Relaxed structures from a DFT study of these cases:
- atomic C on the Ni/Si-terminated NiSi(111) surface; axes b < a < c, 1.3 C atoms/nm²
- subsurface interstitial C under the Ni/Si-terminated NiSi(111) surface; axes b < a < c, 1.3 C atoms/nm²
- inward diffusion of C at the Ni/Si-terminated NiSi(111) surface; axes b < a < c, 1.3 C atoms/nm²
- outward diffusion of C at the Ni/Si-terminated NiSi(111) surface; axes b < a < c, 1.3 C atoms/nm²
- the transition state for diffusion of C into the Ni/Si-terminated NiSi(111) surface; axes b < a < c, 1.3 C atoms/nm²

They can include metastable forms, forms that only their symmetry keeps from distorting, and reference structures, such as a clean host or a free molecule. Many lattices were held, and may come from another functional. Learned potentials proposed many of the starting structures, and made any amorphous part.

A slab (1 C, 36 Ni and 40 Si atoms), relaxed in rev-vdW-DF2 with the first 26 atoms held:
77
Lattice="10.154 0 0 -0.47 7.5943 0 0 0 24.3" pbc="T T F"
Si 8.977 0.833 5.5
Si 3.665 4.63 5.5
Ni 1.128 0.699 5.714
Ni 5.97 4.496 5.714
Si 5.958 2.223 5.849
Si 0.646 6.02 5.849
Si 3.379 1.497 5.925
Si 8.221 5.294 5.925
Ni 8.209 3.022 6.06
Ni 2.897 6.819 6.06
Si 0.36 2.887 6.274
Si 5.202 6.684 6.274
Ni 7.278 0.711 7.01
Ni 1.966 4.508 7.01
Ni 4.285 3.147 7.279
Ni 9.127 6.944 7.279
Si 1.049 0.97 8.015
Si 5.891 4.768 8.015
Ni 3.354 0.836 8.229
Ni 8.196 4.633 8.229
Si 5.605 1.635 8.44
Si 8.184 2.361 8.365
Si 0.293 5.432 8.44
Si 2.872 6.158 8.365
Ni 0.281 3.159 8.575
Ni 5.123 6.956 8.575
Si 2.586 3.022 8.775
Si 7.429 6.822 8.776
Ni 9.512 0.846 9.558
Ni 4.19 4.657 9.553
Ni 6.492 3.295 9.805
Ni 1.185 7.085 9.816
Si 3.241 1.137 10.527
Si 8.085 4.942 10.513
Ni 5.562 1.001 10.743
Ni 0.25 4.8 10.748
Si 7.817 1.768 10.939
Si 0.232 2.522 10.882
Si 5.065 6.326 10.888
Si 2.5 5.576 10.979
Ni 2.466 3.306 11.093
Ni 7.32 7.096 11.098
Si 4.779 3.18 11.319
Si 9.638 6.964 11.339
Ni 6.371 4.796 12.026
Ni 1.542 1.014 12.058
Ni 8.701 3.462 12.234
Ni 3.393 7.264 12.3
Si 5.488 1.3 13.042
Si 0.148 5.027 13.101
Ni 7.775 1.132 13.24
Ni 2.464 4.939 13.291
Si 2.402 2.699 13.419
Si 7.244 6.455 13.416
Si 9.988 1.948 13.454
Si 4.688 5.714 13.469
Ni 4.695 3.461 13.633
Ni 9.5 7.228 13.624
Si 7.026 3.321 13.75
Si 1.678 7.087 13.786
Ni 3.742 1.193 14.433
Ni 8.569 4.943 14.559
Ni 5.498 7.38 14.806
Ni 0.752 3.526 14.949
Si 7.414 1.408 15.62
Ni 9.793 1.325 15.682
Si 2.255 5.063 15.775
Ni 4.538 5.184 15.809
Si 1.878 1.741 15.931
Ni 6.736 3.647 15.946
Ni 1.03 7.031 15.903
Si 4.666 2.922 16.048
Si 6.771 5.894 15.996
Si 8.956 6.765 16.063
Si 3.49 7.277 16.156
Si 8.951 3.347 16.262
C 3.606 1.505 16.561

A slab (1 C, 36 Ni and 40 Si atoms), relaxed in rev-vdW-DF2 with the first 26 atoms held:
77
Lattice="10.154 0 0 -0.47 7.5943 0 0 0 24.3" pbc="T T F"
Si 8.977 0.833 5.5
Si 3.665 4.63 5.5
Ni 1.128 0.699 5.714
Ni 5.97 4.496 5.714
Si 5.958 2.223 5.849
Si 0.646 6.02 5.849
Si 3.379 1.497 5.925
Si 8.221 5.294 5.925
Ni 8.209 3.022 6.06
Ni 2.897 6.819 6.06
Si 0.36 2.887 6.274
Si 5.202 6.684 6.274
Ni 7.278 0.711 7.01
Ni 1.966 4.508 7.01
Ni 4.285 3.147 7.279
Ni 9.127 6.944 7.279
Si 1.049 0.97 8.015
Si 5.891 4.768 8.015
Ni 3.354 0.836 8.229
Ni 8.196 4.633 8.229
Si 5.605 1.635 8.44
Si 8.184 2.361 8.365
Si 0.293 5.432 8.44
Si 2.872 6.158 8.365
Ni 0.281 3.159 8.575
Ni 5.123 6.956 8.575
Si 2.585 3.023 8.775
Si 7.429 6.823 8.782
Ni 4.196 4.643 9.548
Ni 9.505 0.858 9.555
Ni 6.502 3.291 9.806
Ni 1.179 7.091 9.813
Si 3.243 1.145 10.51
Si 8.086 4.936 10.527
Ni 5.571 1 10.747
Ni 0.25 4.802 10.776
Si 0.227 2.528 10.892
Si 2.502 5.563 10.933
Si 5.067 6.325 10.865
Si 7.818 1.772 10.968
Ni 2.479 3.296 11.1
Ni 7.315 7.096 11.109
Si 4.794 3.154 11.303
Si 9.626 6.977 11.326
Ni 1.534 1.014 12.043
Ni 6.365 4.815 12.035
Ni 3.364 7.262 12.232
Ni 8.704 3.472 12.289
Si 5.476 1.204 13.094
Si 0.114 5.081 13.115
Ni 2.42 4.934 13.225
Ni 7.785 1.107 13.276
Si 2.421 2.66 13.425
Si 4.643 5.761 13.419
Si 10.015 1.955 13.491
Si 7.241 6.437 13.455
Ni 4.665 3.448 13.568
Ni 9.499 7.267 13.621
Si 6.98 3.251 13.709
Si 1.696 7.128 13.78
Ni 3.781 1.156 14.563
Ni 8.55 5.009 14.613
Ni 0.757 3.615 14.883
Ni 5.665 7.315 14.948
Si 2.282 5.223 15.616
Ni 4.681 5.175 15.632
C 6.628 5.686 15.646
Si 7.518 1.44 15.676
Ni 9.935 1.373 15.746
Ni 6.659 3.685 15.849
Si 4.487 2.936 15.942
Si 9.612 6.712 15.933
Si 2.101 2.132 16.032
Ni 1.542 7.466 15.991
Si 8.981 3.368 16.243
Si 3.767 7.177 16.31
Si 7.883 5.469 17.044

A slab (1 C, 36 Ni and 40 Si atoms), relaxed in rev-vdW-DF2 with the first 26 atoms held:
77
Lattice="10.154 0 0 -0.47 7.5943 0 0 0 24.3" pbc="T T F"
Si 8.977 0.833 5.5
Si 3.665 4.63 5.5
Ni 1.128 0.699 5.714
Ni 5.97 4.496 5.714
Si 5.958 2.223 5.849
Si 0.646 6.02 5.849
Si 3.379 1.497 5.925
Si 8.221 5.294 5.925
Ni 8.209 3.022 6.06
Ni 2.897 6.819 6.06
Si 0.36 2.887 6.274
Si 5.202 6.684 6.274
Ni 7.278 0.711 7.01
Ni 1.966 4.508 7.01
Ni 4.285 3.147 7.279
Ni 9.127 6.944 7.279
Si 1.049 0.97 8.015
Si 5.891 4.768 8.015
Ni 3.354 0.836 8.229
Ni 8.196 4.633 8.229
Si 5.605 1.635 8.44
Si 8.184 2.361 8.365
Si 0.293 5.432 8.44
Si 2.872 6.158 8.365
Ni 0.281 3.159 8.575
Ni 5.123 6.956 8.575
Si 2.583 3.021 8.771
Si 7.426 6.819 8.776
Ni 4.19 4.646 9.545
Ni 9.505 0.838 9.552
Ni 6.501 3.296 9.815
Ni 1.163 7.086 9.819
Si 3.224 1.152 10.515
Si 8.087 4.948 10.519
Ni 5.55 1.006 10.724
Ni 0.246 4.812 10.81
Si 7.799 1.741 10.938
Si 0.215 2.522 10.876
Si 2.503 5.576 10.923
Si 5.069 6.325 10.867
Ni 2.454 3.3 11.09
Ni 7.306 7.086 11.102
Si 4.784 3.183 11.316
Si 9.619 6.98 11.372
Ni 6.375 4.831 12.04
Ni 1.521 1.026 12.053
Ni 8.662 3.441 12.201
Ni 3.408 7.277 12.228
Si 5.45 1.328 13.04
Ni 2.389 4.925 13.177
Si 0.026 5.015 13.191
Ni 7.747 1.155 13.266
Si 2.362 2.685 13.439
Si 4.646 5.739 13.438
Si 9.955 1.985 13.476
Si 7.272 6.462 13.467
Ni 4.663 3.476 13.608
Si 1.726 7.075 13.7
Ni 9.556 7.278 13.693
Si 7.04 3.418 13.782
Ni 3.712 1.175 14.498
Ni 5.463 7.427 14.795
Ni 0.667 3.576 14.953
Ni 8.655 5.26 14.984
Si 7.432 1.415 15.636
Si 2.17 5.191 15.588
Ni 9.813 1.267 15.72
Ni 4.526 5.169 15.683
C 9.638 6.905 15.658
Ni 1.288 7.433 15.837
Si 2.086 2.102 16.033
Si 4.45 2.924 15.962
Ni 6.649 3.628 15.955
Si 6.663 5.93 16.04
Si 3.573 7.183 16.209
Si 8.919 3.346 16.309
Si 8.535 7.034 17.162

A slab (1 C, 36 Ni and 40 Si atoms), relaxed in rev-vdW-DF2 with the first 26 atoms held:
77
Lattice="10.154 0 0 -0.47 7.5943 0 0 0 24.3" pbc="T T F"
Si 8.977 0.833 5.5
Si 3.665 4.63 5.5
Ni 1.128 0.699 5.714
Ni 5.97 4.496 5.714
Si 5.958 2.223 5.849
Si 0.646 6.02 5.849
Si 3.379 1.497 5.925
Si 8.221 5.294 5.925
Ni 8.209 3.022 6.06
Ni 2.897 6.819 6.06
Si 0.36 2.887 6.274
Si 5.202 6.684 6.274
Ni 7.278 0.711 7.01
Ni 1.966 4.508 7.01
Ni 4.285 3.147 7.279
Ni 9.127 6.944 7.279
Si 1.049 0.97 8.015
Si 5.891 4.768 8.015
Ni 3.354 0.836 8.229
Ni 8.196 4.633 8.229
Si 5.605 1.635 8.44
Si 8.184 2.361 8.365
Si 0.293 5.432 8.44
Si 2.872 6.158 8.365
Ni 0.281 3.159 8.575
Ni 5.123 6.956 8.575
Si 2.585 3.022 8.775
Si 7.425 6.818 8.773
Ni 9.503 0.849 9.546
Ni 4.191 4.649 9.553
Ni 6.486 3.292 9.81
Ni 1.191 7.09 9.808
Si 3.245 1.14 10.525
Si 8.074 4.937 10.519
Ni 0.249 4.796 10.746
Ni 5.56 1.002 10.781
Si 7.808 1.77 10.933
Si 0.218 2.529 10.872
Si 5.062 6.322 10.886
Si 2.5 5.558 10.958
Ni 2.465 3.294 11.094
Ni 7.311 7.093 11.096
Si 4.78 3.18 11.333
Si 9.629 6.958 11.296
Ni 1.524 1.023 12.03
Ni 6.365 4.817 12.045
Ni 8.67 3.464 12.252
Ni 3.378 7.253 12.27
Si 5.398 1.282 13.123
Si 0.137 5.045 13.08
Ni 7.715 1.141 13.217
Ni 2.45 4.918 13.269
Si 9.949 1.947 13.414
Si 7.249 6.459 13.429
Si 2.405 2.637 13.46
Si 4.679 5.756 13.507
Ni 4.663 3.468 13.627
Ni 9.496 7.254 13.566
Si 1.664 7.084 13.722
Si 6.994 3.336 13.789
Ni 8.619 4.986 14.602
Ni 3.717 1.227 14.674
Ni 0.76 3.577 14.833
Ni 5.587 7.432 14.882
C 1.864 1.932 15.534
Si 7.627 1.414 15.61
Ni 10.024 1.402 15.631
Ni 4.619 5.162 15.732
Si 2.193 5.302 15.659
Si 9.409 6.755 15.949
Ni 1.425 7.556 15.878
Si 4.717 2.873 15.977
Ni 6.817 3.664 15.989
Si 6.923 5.941 16.021
Si 9.068 3.382 16.316
Si 3.697 7.205 16.31
Si 2.275 3.106 16.945

A slab (1 C, 36 Ni and 40 Si atoms), relaxed in rev-vdW-DF2 with the first 26 atoms held:
77
Lattice="10.154 0 0 -0.47 7.5943 0 0 0 24.3" pbc="T T F"
Si 8.977 0.833 5.5
Si 3.665 4.63 5.5
Ni 1.128 0.699 5.714
Ni 5.97 4.496 5.714
Si 5.958 2.223 5.849
Si 0.646 6.02 5.849
Si 3.379 1.497 5.925
Si 8.221 5.294 5.925
Ni 8.209 3.022 6.06
Ni 2.897 6.819 6.06
Si 0.36 2.887 6.274
Si 5.202 6.684 6.274
Ni 7.278 0.711 7.01
Ni 1.966 4.508 7.01
Ni 4.285 3.147 7.279
Ni 9.127 6.944 7.279
Si 1.049 0.97 8.015
Si 5.891 4.768 8.015
Ni 3.354 0.836 8.229
Ni 8.196 4.633 8.229
Si 5.605 1.635 8.44
Si 8.184 2.361 8.365
Si 0.293 5.432 8.44
Si 2.872 6.158 8.365
Ni 0.281 3.159 8.575
Ni 5.123 6.956 8.575
Si 2.588 3.034 8.793
Si 7.435 6.851 8.784
Ni 9.518 0.88 9.614
Ni 4.197 4.655 9.567
Ni 6.503 3.275 9.814
Ni 1.197 7.095 9.825
Si 8.003 4.948 10.399
Si 3.235 1.157 10.531
Ni 0.294 4.831 10.716
Ni 5.567 1.032 10.752
Si 5.032 6.374 10.862
Si 7.826 1.781 10.984
Si 0.189 2.578 10.978
Si 2.511 5.577 11.006
Ni 2.459 3.31 11.145
Ni 7.334 7.101 11.115
Si 4.782 3.179 11.339
Si 9.654 6.938 11.345
Ni 6.28 4.854 11.966
Ni 1.538 1.024 12.089
Ni 3.404 7.296 12.282
C 8.747 2.663 12.464
Ni 8.689 4.728 12.474
Si 5.531 1.268 13.069
Ni 7.803 1.047 13.335
Ni 2.646 4.928 13.354
Si 0.432 5.119 13.436
Si 2.516 2.668 13.461
Si 4.776 5.788 13.45
Si 7.318 6.379 13.491
Si -0.051 1.912 13.613
Ni 4.856 3.441 13.632
Ni 9.571 7.222 13.633
Si 7.245 3.404 13.69
Si 1.775 7.172 13.866
Ni 3.857 1.169 14.569
Ni 5.667 7.41 14.87
Ni 0.859 3.561 15.024
Ni 8.723 5.047 14.95
Ni 4.676 5.142 15.649
Si 7.698 1.338 15.704
Si 2.324 5.202 15.773
Ni -0.078 1.367 15.856
Ni 6.792 3.554 15.9
Si 4.603 2.912 15.969
Si 6.874 5.876 16.048
Si 2.255 2.107 16.108
Si 9.616 6.762 16.063
Ni 1.601 7.451 16.093
Si 3.837 7.166 16.312
Si 9.053 3.308 16.399

A slab (1 C, 36 Ni and 40 Si atoms), relaxed in rev-vdW-DF2 with the first 26 atoms held:
77
Lattice="10.154 0 0 -0.47 7.5943 0 0 0 24.3" pbc="T T F"
Si 8.977 0.833 5.5
Si 3.665 4.63 5.5
Ni 1.128 0.699 5.714
Ni 5.97 4.496 5.714
Si 5.958 2.223 5.849
Si 0.646 6.02 5.849
Si 3.379 1.497 5.925
Si 8.221 5.294 5.925
Ni 8.209 3.022 6.06
Ni 2.897 6.819 6.06
Si 0.36 2.887 6.274
Si 5.202 6.684 6.274
Ni 7.278 0.711 7.01
Ni 1.966 4.508 7.01
Ni 4.285 3.147 7.279
Ni 9.127 6.944 7.279
Si 1.049 0.97 8.015
Si 5.891 4.768 8.015
Ni 3.354 0.836 8.229
Ni 8.196 4.633 8.229
Si 5.605 1.635 8.44
Si 8.184 2.361 8.365
Si 0.293 5.432 8.44
Si 2.872 6.158 8.365
Ni 0.281 3.159 8.575
Ni 5.123 6.956 8.575
Si 2.591 3.015 8.735
Si 7.427 6.819 8.777
Ni 9.496 0.844 9.555
Ni 4.204 4.669 9.556
Ni 6.492 3.287 9.821
Ni 1.15 7.094 9.801
Si 3.228 1.099 10.515
Si 8.085 4.94 10.523
Ni 5.536 1.034 10.822
Ni 0.243 4.817 10.765
Si 0.206 2.52 10.886
Si 2.503 5.615 10.924
Si 5.066 6.316 10.927
Si 7.82 1.776 10.954
Ni 2.394 3.299 10.966
Ni 7.295 7.1 11.101
Si 9.603 6.962 11.346
Si 4.815 3.211 11.365
Ni 1.5 0.976 12.026
Ni 6.411 4.817 12.081
Ni 8.732 3.472 12.267
Ni 3.411 7.274 12.311
C 3.42 3.451 12.608
Si 0.166 5.086 13.11
Ni 7.809 1.116 13.243
Si 5.515 1.21 13.176
Ni 2.459 4.978 13.229
Si 9.995 1.954 13.514
Si 7.309 6.451 13.454
Si 2.334 2.409 13.626
Si 4.738 5.766 13.556
Ni 9.55 7.257 13.65
Si 7.129 3.298 13.819
Si 1.72 7.145 13.826
Ni 4.883 3.437 13.851
Ni 8.652 4.966 14.614
Ni 3.851 1.138 14.749
Ni 0.808 3.595 14.902
Ni 5.655 7.386 14.965
Si 7.661 1.355 15.678
Si 2.303 5.178 15.661
Ni 10.016 1.363 15.771
Ni 4.692 5.167 15.815
Ni 6.75 3.582 15.994
Si 9.372 6.733 16.027
Ni 1.444 7.377 16.033
Si 6.997 5.873 16.08
Si 2.145 2.099 16.174
Si 4.526 2.937 16.156
Si 9.032 3.357 16.305
Si 3.716 7.113 16.381

A slab (1 C, 36 Ni and 40 Si atoms), relaxed in rev-vdW-DF2 with the first 26 atoms held:
77
Lattice="10.154 0 0 -0.47 7.5943 0 0 0 24.3" pbc="T T F"
Si 8.977 0.833 5.5
Si 3.665 4.63 5.5
Ni 1.128 0.699 5.714
Ni 5.97 4.496 5.714
Si 5.958 2.223 5.849
Si 0.646 6.02 5.849
Si 3.379 1.497 5.925
Si 8.221 5.294 5.925
Ni 8.209 3.022 6.06
Ni 2.897 6.819 6.06
Si 0.36 2.887 6.274
Si 5.202 6.684 6.274
Ni 7.278 0.711 7.01
Ni 1.966 4.508 7.01
Ni 4.285 3.147 7.279
Ni 9.127 6.944 7.279
Si 1.049 0.97 8.015
Si 5.891 4.768 8.015
Ni 3.354 0.836 8.229
Ni 8.196 4.633 8.229
Si 5.605 1.635 8.44
Si 8.184 2.361 8.365
Si 0.293 5.432 8.44
Si 2.872 6.158 8.365
Ni 0.281 3.159 8.575
Ni 5.123 6.956 8.575
Si 2.578 3.006 8.767
Si 7.421 6.816 8.754
Ni 9.489 0.84 9.546
Ni 4.189 4.656 9.545
Ni 6.473 3.294 9.781
Ni 1.186 7.075 9.819
Si 8.147 4.94 10.464
Si 3.213 1.108 10.564
Ni 0.258 4.773 10.78
Ni 5.512 1.044 10.888
Si 7.777 1.779 10.911
Si 0.167 2.495 10.913
Si 2.493 5.508 10.932
Si 5.032 6.363 10.879
Ni 2.394 3.246 11.08
Ni 7.29 7.122 11.066
Si 4.716 3.204 11.271
Si 9.599 6.948 11.306
Ni 6.494 4.954 11.903
Ni 1.474 0.95 12.056
Ni 8.606 3.419 12.268
Ni 3.296 7.131 12.319
C 5.241 3.959 12.901
Si -0.073 5.032 13.101
Si 5.212 1.177 13.247
Ni 7.519 1.156 13.185
Ni 2.191 4.832 13.186
Si 7.075 6.504 13.443
Si 9.823 1.871 13.464
Si 2.196 2.585 13.475
Si 4.41 5.523 13.65
Ni 9.324 7.213 13.592
Si 6.811 3.285 13.785
Si 1.49 6.987 13.772
Ni 4.283 3.153 14.304
Ni 8.336 4.894 14.527
Ni 3.416 0.964 14.65
Ni 0.474 3.508 14.892
Ni 5.323 7.226 14.906
Si 2.02 5.06 15.625
Si 7.278 1.24 15.661
Ni 9.666 1.286 15.704
Ni 1.101 7.277 15.949
Ni 6.364 3.437 16.022
Ni 4.366 5.091 15.962
Si 6.676 5.726 16.029
Si 9.035 6.663 15.957
Si 1.803 1.987 16.105
Si 8.65 3.257 16.213
Si 3.368 7.081 16.366
Si 4.051 2.872 16.542

A slab (1 C, 36 Ni and 40 Si atoms), relaxed in rev-vdW-DF2 with the first 26 atoms held:
77
Lattice="10.154 0 0 -0.47 7.5943 0 0 0 24.3" pbc="T T F"
Si 8.977 0.833 5.5
Si 3.665 4.63 5.5
Ni 1.128 0.699 5.714
Ni 5.97 4.496 5.714
Si 5.958 2.223 5.849
Si 0.646 6.02 5.849
Si 3.379 1.497 5.925
Si 8.221 5.294 5.925
Ni 8.209 3.022 6.06
Ni 2.897 6.819 6.06
Si 0.36 2.887 6.274
Si 5.202 6.684 6.274
Ni 7.278 0.711 7.01
Ni 1.966 4.508 7.01
Ni 4.285 3.147 7.279
Ni 9.127 6.944 7.279
Si 1.049 0.97 8.015
Si 5.891 4.768 8.015
Ni 3.354 0.836 8.229
Ni 8.196 4.633 8.229
Si 5.605 1.635 8.44
Si 8.184 2.361 8.365
Si 0.293 5.432 8.44
Si 2.872 6.158 8.365
Ni 0.281 3.159 8.575
Ni 5.123 6.956 8.575
Si 2.587 3.026 8.785
Si 7.427 6.815 8.777
Ni 9.498 0.85 9.535
Ni 4.197 4.652 9.56
Ni 6.496 3.287 9.801
Ni 1.185 7.091 9.804
Si 3.219 1.136 10.545
Si 8.094 4.919 10.521
Ni 5.551 1.007 10.733
Ni 0.262 4.791 10.764
Si 0.231 2.504 10.885
Si 5.05 6.34 10.886
Si 7.813 1.773 10.963
Si 2.515 5.588 10.953
Ni 2.465 3.306 11.113
Ni 7.318 7.098 11.096
Si 4.78 3.159 11.31
Si 9.635 6.976 11.283
Ni 6.352 4.802 11.996
Ni 1.539 1.035 12.118
Ni 8.729 3.447 12.275
Ni 3.387 7.27 12.306
Si 5.487 1.296 13.064
Si 0.153 5.086 13.074
Ni 7.779 1.143 13.248
Ni 2.444 4.974 13.236
Si 7.221 6.409 13.389
Si 2.447 2.704 13.461
Si 4.671 5.756 13.504
Ni 9.469 7.246 13.52
Si -0.079 2.064 13.584
Ni 4.698 3.489 13.596
Si 7.024 3.395 13.769
Si 1.682 7.141 13.856
Ni 3.808 1.214 14.577
Ni 8.648 4.988 14.577
Ni 5.597 7.416 14.838
C 9.166 0.982 14.876
Ni 0.862 3.716 14.924
Si 7.438 1.462 15.601
Si 2.42 5.245 15.641
Ni 4.782 5.229 15.769
Si 9.373 7.004 15.909
Si 4.612 3.018 15.976
Ni 6.86 3.661 15.994
Si 7.054 5.986 16.033
Ni 1.539 7.466 16.068
Si 2.334 2.2 16.153
Ni 0.152 1.729 16.287
Si 3.799 7.242 16.309
Si 9.117 3.638 16.396

A slab (1 C, 36 Ni and 40 Si atoms), relaxed in rev-vdW-DF2 with the first 26 atoms held:
77
Lattice="10.154 0 0 -0.47 7.5943 0 0 0 24.3" pbc="T T F"
Si 8.977 0.833 5.5
Si 3.665 4.63 5.5
Ni 1.128 0.699 5.714
Ni 5.97 4.496 5.714
Si 5.958 2.223 5.849
Si 0.646 6.02 5.849
Si 3.379 1.497 5.925
Si 8.221 5.294 5.925
Ni 8.209 3.022 6.06
Ni 2.897 6.819 6.06
Si 0.36 2.887 6.274
Si 5.202 6.684 6.274
Ni 7.278 0.711 7.01
Ni 1.966 4.508 7.01
Ni 4.285 3.147 7.279
Ni 9.127 6.944 7.279
Si 1.049 0.97 8.015
Si 5.891 4.768 8.015
Ni 3.354 0.836 8.229
Ni 8.196 4.633 8.229
Si 5.605 1.635 8.44
Si 8.184 2.361 8.365
Si 0.293 5.432 8.44
Si 2.872 6.158 8.365
Ni 0.281 3.159 8.575
Ni 5.123 6.956 8.575
Si 2.582 3.021 8.769
Si 7.429 6.82 8.789
Ni 4.192 4.646 9.544
Ni 9.501 0.849 9.551
Ni 6.497 3.296 9.802
Ni 1.176 7.097 9.803
Si 3.234 1.137 10.524
Si 8.083 4.939 10.528
Ni 5.559 0.991 10.714
Ni 0.246 4.803 10.762
Si 7.815 1.776 10.946
Si 0.221 2.525 10.888
Si 2.497 5.575 10.938
Si 5.065 6.311 10.881
Ni 2.464 3.31 11.078
Ni 7.298 7.098 11.136
Si 4.787 3.171 11.308
Si 9.631 6.984 11.325
Ni 6.383 4.81 12.05
Ni 1.534 1.024 12.06
Ni 8.699 3.457 12.264
Ni 3.393 7.239 12.268
Si 5.413 1.277 13.007
Si 0.135 5.07 13.094
Ni 7.759 1.192 13.243
Ni 2.446 4.967 13.239
Si 2.382 2.723 13.394
Si 9.993 1.99 13.532
Si 4.682 5.746 13.451
Si 7.246 6.479 13.483
Ni 4.681 3.464 13.588
Ni 9.472 7.287 13.62
Si 7.012 3.328 13.78
Si 1.652 7.102 13.784
Ni 3.633 1.164 14.401
Ni 8.625 4.943 14.606
C 5.77 6.603 14.796
Ni 0.816 3.629 14.893
Ni 5.95 0.937 15.278
Ni 4.658 5.084 15.684
Si 2.32 5.21 15.655
Ni 0.018 1.396 15.797
Si 7.998 1.373 15.813
Si 2.208 2.098 16.05
Si 4.501 2.813 15.967
Ni 6.767 3.444 15.981
Si 9.412 6.724 15.98
Ni 1.501 7.388 15.991
Si 6.933 5.765 16.105
Si 3.804 7.233 16.254
Si 9.153 3.488 16.377

A slab (1 C, 36 Ni and 40 Si atoms), relaxed in rev-vdW-DF2 with the first 26 atoms held:
77
Lattice="10.154 0 0 -0.47 7.5943 0 0 0 24.3" pbc="T T F"
Si 8.977 0.833 5.5
Si 3.665 4.63 5.5
Ni 1.128 0.699 5.714
Ni 5.97 4.496 5.714
Si 5.958 2.223 5.849
Si 0.646 6.02 5.849
Si 3.379 1.497 5.925
Si 8.221 5.294 5.925
Ni 8.209 3.022 6.06
Ni 2.897 6.819 6.06
Si 0.36 2.887 6.274
Si 5.202 6.684 6.274
Ni 7.278 0.711 7.01
Ni 1.966 4.508 7.01
Ni 4.285 3.147 7.279
Ni 9.127 6.944 7.279
Si 1.049 0.97 8.015
Si 5.891 4.768 8.015
Ni 3.354 0.836 8.229
Ni 8.196 4.633 8.229
Si 5.605 1.635 8.44
Si 8.184 2.361 8.365
Si 0.293 5.432 8.44
Si 2.872 6.158 8.365
Ni 0.281 3.159 8.575
Ni 5.123 6.956 8.575
Si 2.585 3.021 8.781
Si 7.43 6.82 8.778
Ni 9.506 0.856 9.555
Ni 4.189 4.651 9.55
Ni 6.5 3.294 9.807
Ni 1.187 7.091 9.799
Si 3.24 1.131 10.532
Si 8.09 4.928 10.522
Ni 5.561 1.004 10.713
Ni 0.256 4.798 10.756
Si 0.22 2.528 10.889
Si 5.072 6.324 10.882
Si 7.817 1.775 10.972
Si 2.503 5.576 10.972
Ni 2.475 3.299 11.111
Ni 7.326 7.096 11.102
Si 4.788 3.191 11.317
Si 9.641 6.968 11.308
Ni 1.533 1.018 12.043
Ni 6.38 4.812 12.043
Ni 8.702 3.461 12.287
Ni 3.405 7.251 12.297
Si 5.468 1.309 12.986
Si 0.171 5.068 13.085
Ni 7.763 1.147 13.295
Ni 2.464 4.933 13.284
Si 2.412 2.664 13.448
Si 7.281 6.461 13.413
Si 10.004 1.96 13.496
Si 4.687 5.71 13.466
Ni 4.693 3.455 13.637
Ni 9.521 7.275 13.584
Si 7.016 3.336 13.803
Si 1.689 7.125 13.805
Ni 3.78 1.151 14.51
Ni 8.629 4.981 14.565
Ni 5.531 7.4 14.734
Ni 0.725 3.592 14.909
Si 2.207 5.253 15.644
Ni 9.847 1.337 15.726
Si 7.405 1.396 15.679
Ni 4.611 5.187 15.755
Si 9.481 6.658 15.91
Si 2.099 2.126 16.035
Si 4.459 2.868 16.035
Ni 6.709 3.697 15.969
Si 6.928 5.938 16.004
Ni 1.495 7.46 16.02
C 5.412 1.202 16.184
Si 8.955 3.39 16.273
Si 3.806 7.275 16.433

A slab (1 C, 36 Ni and 40 Si atoms), relaxed in rev-vdW-DF2 with the first 26 atoms held:
77
Lattice="10.154 0 0 -0.47 7.5943 0 0 0 24.3" pbc="T T F"
Si 8.977 0.833 5.5
Si 3.665 4.63 5.5
Ni 1.128 0.699 5.714
Ni 5.97 4.496 5.714
Si 5.958 2.223 5.849
Si 0.646 6.02 5.849
Si 3.379 1.497 5.925
Si 8.221 5.294 5.925
Ni 8.209 3.022 6.06
Ni 2.897 6.819 6.06
Si 0.36 2.887 6.274
Si 5.202 6.684 6.274
Ni 7.278 0.711 7.01
Ni 1.966 4.508 7.01
Ni 4.285 3.147 7.279
Ni 9.127 6.944 7.279
Si 1.049 0.97 8.015
Si 5.891 4.768 8.015
Ni 3.354 0.836 8.229
Ni 8.196 4.633 8.229
Si 5.605 1.635 8.44
Si 8.184 2.361 8.365
Si 0.293 5.432 8.44
Si 2.872 6.158 8.365
Ni 0.281 3.159 8.575
Ni 5.123 6.956 8.575
Si 2.585 3.023 8.776
Si 7.429 6.822 8.78
Ni 4.196 4.643 9.548
Ni 9.506 0.859 9.555
Ni 6.501 3.29 9.805
Ni 1.178 7.089 9.813
Si 3.24 1.142 10.512
Si 8.086 4.937 10.525
Ni 5.568 0.999 10.749
Ni 0.251 4.804 10.779
Si 0.227 2.529 10.892
Si 2.503 5.563 10.935
Si 5.063 6.325 10.866
Si 7.817 1.774 10.964
Ni 2.479 3.295 11.103
Ni 7.312 7.098 11.104
Si 4.793 3.152 11.302
Si 9.623 6.979 11.325
Ni 1.531 1.013 12.043
Ni 6.363 4.814 12.03
Ni 3.364 7.26 12.236
Ni 8.702 3.475 12.285
Si 5.472 1.202 13.098
Si 0.112 5.082 13.118
Ni 2.417 4.935 13.228
Ni 7.778 1.111 13.268
Si 2.414 2.658 13.429
Si 4.644 5.757 13.427
Si 7.243 6.443 13.437
Si 10.007 1.959 13.494
Ni 4.66 3.448 13.565
Ni 9.497 7.271 13.619
Si 6.976 3.256 13.706
Si 1.693 7.132 13.782
Ni 3.78 1.155 14.568
Ni 8.545 5.017 14.61
Ni 0.757 3.618 14.884
Ni 5.674 7.305 14.958
Si 2.281 5.225 15.621
Ni 4.682 5.174 15.643
Si 7.521 1.442 15.67
C 6.609 5.685 15.695
Ni 9.936 1.379 15.752
Ni 6.665 3.691 15.848
Si 4.493 2.933 15.937
Si 9.608 6.718 15.931
Si 2.105 2.129 16.033
Ni 1.541 7.462 15.993
Si 8.984 3.373 16.243
Si 3.768 7.177 16.323
Si 7.9 5.463 17.056
